Relaxed structures: Zr5Al2C3

In Zr5Al2C3, every C atom was replaced by B, Si or Ge. Each began in the structure of Zr5Al2C3, and the atoms and the lattice relaxed within its symmetry.

Zr5Al2C3 (R-3m), relaxed in r2SCAN+D3(BJ)-ATM (our DFT code):
{"group": "R-3m", "cell": {"a": 3.32, "c": 51.613}, "sites": [["Al", "6c", 0, 0, 0.0964], ["C", "3b", 0, 0, 0.5], ["C", "6c", 0, 0, 0.3607], ["Zr", "3a", 0, 0, 0], ["Zr", "6c", 0, 0, 0.1912], ["Zr", "6c", 0, 0, 0.283]]}

Zr5Al2C3 (R-3m), relaxed in HSEsol (our DFT code):
{"group": "R-3m", "cell": {"a": 3.298, "c": 51.397}, "sites": [["Al", "6c", 0, 0, 0.0964], ["C", "3b", 0, 0, 0.5], ["C", "6c", 0, 0, 0.3606], ["Zr", "3a", 0, 0, 0], ["Zr", "6c", 0, 0, 0.191], ["Zr", "6c", 0, 0, 0.2833]]}

Zr5Al2C3 (R-3m), relaxed in LDA (CP2K):
{"group": "R-3m", "cell": {"a": 3.279, "c": 50.972}, "sites": [["Al", "6c", 0, 0, 0.0964], ["C", "3b", 0, 0, 0.5], ["C", "6c", 0, 0, 0.3607], ["Zr", "3a", 0, 0, 0], ["Zr", "6c", 0, 0, 0.1911], ["Zr", "6c", 0, 0, 0.2831]]}

Zr5Al2B3 (R-3m), relaxed in PBEsol (our DFT code):
{"group": "R-3m", "cell": {"a": 3.373, "c": 53.014}, "sites": [["Al", "6c", 0, 0, 0.0972], ["B", "3b", 0, 0, 0.5], ["B", "6c", 0, 0, 0.3608], ["Zr", "3a", 0, 0, 0], ["Zr", "6c", 0, 0, 0.1916], ["Zr", "6c", 0, 0, 0.281]]}

Zr5Al2B3 (R-3m), relaxed in r2SCAN+D3(BJ)-ATM (our DFT code):
{"group": "R-3m", "cell": {"a": 3.398, "c": 53.276}, "sites": [["Al", "6c", 0, 0, 0.0973], ["B", "3b", 0, 0, 0.5], ["B", "6c", 0, 0, 0.3609], ["Zr", "3a", 0, 0, 0], ["Zr", "6c", 0, 0, 0.1916], ["Zr", "6c", 0, 0, 0.2809]]}

Zr5Al2B3 (R-3m), relaxed in HSE06 (our DFT code):
{"group": "R-3m", "cell": {"a": 3.396, "c": 53.569}, "sites": [["Al", "6c", 0, 0, 0.0972], ["B", "3b", 0, 0, 0.5], ["B", "6c", 0, 0, 0.3607], ["Zr", "3a", 0, 0, 0], ["Zr", "6c", 0, 0, 0.1913], ["Zr", "6c", 0, 0, 0.2814]]}

Zr5Al2Si3 (R-3m), unstable to distortion according to a learned potential, relaxed in PBEsol (our DFT code):
{"group": "R-3m", "cell": {"a": 3.647, "c": 52.792}, "sites": [["Al", "6c", 0, 0, 0.0984], ["Si", "3b", 0, 0, 0.5], ["Si", "6c", 0, 0, 0.3639], ["Zr", "3a", 0, 0, 0], ["Zr", "6c", 0, 0, 0.1961], ["Zr", "6c", 0, 0, 0.2737]]}

Zr5Al2Si3 (R-3m), unstable to distortion according to a learned potential, relaxed in r2SCAN+D3(BJ)-ATM (our DFT code):
{"group": "R-3m", "cell": {"a": 3.684, "c": 52.789}, "sites": [["Al", "6c", 0, 0, 0.0984], ["Si", "3b", 0, 0, 0.5], ["Si", "6c", 0, 0, 0.3641], ["Zr", "3a", 0, 0, 0], ["Zr", "6c", 0, 0, 0.1961], ["Zr", "6c", 0, 0, 0.2736]]}

Zr5Al2Si3 (R-3m), unstable to distortion according to a learned potential, relaxed in HSE06 (our DFT code):
{"group": "R-3m", "cell": {"a": 3.676, "c": 52.987}, "sites": [["Al", "6c", 0, 0, 0.0984], ["Si", "3b", 0, 0, 0.5], ["Si", "6c", 0, 0, 0.3639], ["Zr", "3a", 0, 0, 0], ["Zr", "6c", 0, 0, 0.196], ["Zr", "6c", 0, 0, 0.2738]]}

Zr5Al2Ge3 (R-3m), unstable to distortion according to a learned potential, relaxed in PBEsol (our DFT code):
{"group": "R-3m", "cell": {"a": 3.692, "c": 52.773}, "sites": [["Al", "6c", 0, 0, 0.0986], ["Ge", "3b", 0, 0, 0.5], ["Ge", "6c", 0, 0, 0.3644], ["Zr", "3a", 0, 0, 0], ["Zr", "6c", 0, 0, 0.1966], ["Zr", "6c", 0, 0, 0.2728]]}

Zr5Al2Ge3 (R-3m), unstable to distortion according to a learned potential, relaxed in r2SCAN+D3(BJ)-ATM (our DFT code):
{"group": "R-3m", "cell": {"a": 3.732, "c": 52.689}, "sites": [["Al", "6c", 0, 0, 0.0986], ["Ge", "3b", 0, 0, 0.5], ["Ge", "6c", 0, 0, 0.3645], ["Zr", "3a", 0, 0, 0], ["Zr", "6c", 0, 0, 0.1967], ["Zr", "6c", 0, 0, 0.2727]]}

Zr5Al2Ge3 (R-3m), unstable to distortion according to a learned potential, relaxed in HSEsol (our DFT code):
{"group": "R-3m", "cell": {"a": 3.693, "c": 52.669}, "sites": [["Al", "6c", 0, 0, 0.0986], ["Ge", "3b", 0, 0, 0.5], ["Ge", "6c", 0, 0, 0.3643], ["Zr", "3a", 0, 0, 0], ["Zr", "6c", 0, 0, 0.1965], ["Zr", "6c", 0, 0, 0.273]]}

Zr5Al2Ge3 (R-3m), unstable to distortion according to a learned potential, relaxed in HSE06 (our DFT code):
{"group": "R-3m", "cell": {"a": 3.724, "c": 52.954}, "sites": [["Al", "6c", 0, 0, 0.0986], ["Ge", "3b", 0, 0, 0.5], ["Ge", "6c", 0, 0, 0.3644], ["Zr", "3a", 0, 0, 0], ["Zr", "6c", 0, 0, 0.1966], ["Zr", "6c", 0, 0, 0.2729]]}

Zr5Al2Ge3 (R-3m), unstable to distortion according to a learned potential, relaxed in LDA (CP2K):
{"group": "R-3m", "cell": {"a": 3.669, "c": 52.062}, "sites": [["Al", "6c", 0, 0, 0.0986], ["Ge", "3b", 0, 0, 0.5], ["Ge", "6c", 0, 0, 0.3644], ["Zr", "3a", 0, 0, 0], ["Zr", "6c", 0, 0, 0.1967], ["Zr", "6c", 0, 0, 0.2728]]}

Zr5Al2B3 (R-3m), held on the lattice of Zr5Al2C3, relaxed in r2SCAN (our DFT code):
{"group": "R-3m", "cell": {"a": 3.329, "c": 51.785}, "sites": [["Al", "6c", 0, 0, 0.0975], ["B", "3b", 0, 0, 0.5], ["B", "6c", 0, 0, 0.3613], ["Zr", "3a", 0, 0, 0], ["Zr", "6c", 0, 0, 0.1923], ["Zr", "6c", 0, 0, 0.2797]]}

Zr5Al2B3 (R-3m), held on the lattice of Zr5Al2C3, relaxed in PBEsol (our DFT code):
{"group": "R-3m", "cell": {"a": 3.301, "c": 51.448}, "sites": [["Al", "6c", 0, 0, 0.0975], ["B", "3b", 0, 0, 0.5], ["B", "6c", 0, 0, 0.3612], ["Zr", "3a", 0, 0, 0], ["Zr", "6c", 0, 0, 0.1923], ["Zr", "6c", 0, 0, 0.2797]]}

Zr5Al2B3 (R-3m), held on the lattice of Zr5Al2C3, relaxed in r2SCAN+D3(BJ)-ATM (our DFT code):
{"group": "R-3m", "cell": {"a": 3.32, "c": 51.612}, "sites": [["Al", "6c", 0, 0, 0.0975], ["B", "3b", 0, 0, 0.5], ["B", "6c", 0, 0, 0.3613], ["Zr", "3a", 0, 0, 0], ["Zr", "6c", 0, 0, 0.1923], ["Zr", "6c", 0, 0, 0.2796]]}

Zr5Al2B3 (R-3m), held on the lattice of Zr5Al2C3, relaxed in HSE06 (our DFT code):
{"group": "R-3m", "cell": {"a": 3.317, "c": 51.652}, "sites": [["Al", "6c", 0, 0, 0.0974], ["B", "3b", 0, 0, 0.5], ["B", "6c", 0, 0, 0.3611], ["Zr", "3a", 0, 0, 0], ["Zr", "6c", 0, 0, 0.1921], ["Zr", "6c", 0, 0, 0.28]]}
